Relaxed crystal structures

UHfZr2C4 (R3m), relaxed in r2SCAN:
{"group": "R3m", "cell": {"a": 3.361, "c": 33.268}, "sites": [["U", "3a", 0, 0, 0], ["Hf", "3a", 0, 0, 0.2466], ["Zr", "3a", 0, 0, 0.5009], ["Zr", "3a", 0, 0, 0.7544], ["C", "3a", 0, 0, 0.1264], ["C", "3a", 0, 0, 0.377], ["C", "3a", 0, 0, 0.6227], ["C", "3a", 0, 0, 0.8758]]}

Zr3C2H (P-3m1), relaxed in r2SCAN:
{"group": "P-3m1", "cell": {"a": 3.347, "c": 8.029}, "sites": [["Zr", "1a", 0, 0, 0], ["Zr", "2d", "1/3", "2/3", 0.3199], ["C", "2d", "1/3", "2/3", 0.8252], ["H", "1b", 0, 0, 0.5]]}
